Relaxed point defects in ThOsSi3 (I4mm)

Each is one defect in a periodic cell, named by the atoms that it adds and removes. Nearby atoms may have rearranged, and its site needn't be the most stable one. Unless it was free, the lattice is the bulk crystal's, which may come from another functional.

One interstitial H atom (HOs2Si6Th2), relaxed in r2SCAN with the lattice free:
11
Lattice="4.2455 4.3339 -0.0977 -8.4907 -8.892 10.1527 14.8561 11.1737 -15.1801" pbc="T T T"
Os 14.844 11.121 -11.832
Si 10.591 6.797 -9.397
Si 8.53 6.647 -7.779
Os 8.482 4.507 -6.681
Th 10.553 6.582 -5.141
H 4.235 2.816 -4.024
Si 6.301 4.364 -2.73
Si 4.234 1.789 -2.54
Si 2.126 2.014 0.707
Si 2.113 -0.075 2.306
Th -2.083 -2.366 5.078
